Relaxed crystal structures

GeAs4Te7 (P-3m1), relaxed in r2SCAN+D4:
{"group": "P-3m1", "cell": {"a": 4.076, "c": 23.313}, "sites": [["Ge", "1a", 0, 0, 0], ["As", "2d", "1/3", "2/3", 0.1548], ["As", "2d", "1/3", "2/3", 0.4214], ["Te", "1b", 0, 0, 0.5], ["Te", "2c", 0, 0, 0.2217], ["Te", "2d", "1/3", "2/3", 0.6463], ["Te", "2d", "1/3", "2/3", 0.9251]]}

GeSiTe3 (P-1), relaxed in r2SCAN+D4:
{"group": "P-1", "cell": {"a": 7.435, "b": 8.339, "c": 6.802, "alpha": 88.14, "beta": 90.08, "gamma": 56.72}, "sites": [["Ge", "2i", 0.7123, 0.5275, 0.004], ["Si", "2i", 0.1712, 0.0259, 0.1232], ["Te", "2i", 0.8759, 0.9823, 0.243], ["Te", "2i", 0.075, 0.3473, 0.2454], ["Te", "2i", 0.5353, 0.7972, 0.273]]}

Ga2GeTe2 (P3m1), relaxed in r2SCAN+D4:
{"group": "P3m1", "cell": {"a": 4.065, "c": 20.221}, "sites": [["Ge", "1b", "1/3", "2/3", 0.0197], ["Ge", "1c", "2/3", "1/3", 0.9806], ["Ga", "1b", "1/3", "2/3", 0.1397], ["Ga", "1c", "2/3", "1/3", 0.8606], ["Ga", "1c", "2/3", "1/3", 0.44], ["Ga", "1c", "2/3", "1/3", 0.56], ["Te", "1a", 0, 0, 0.2016], ["Te", "1a", 0, 0, 0.7987], ["Te", "1b", "1/3", "2/3", 0.3778], ["Te", "1b", "1/3", "2/3", 0.6221]]}
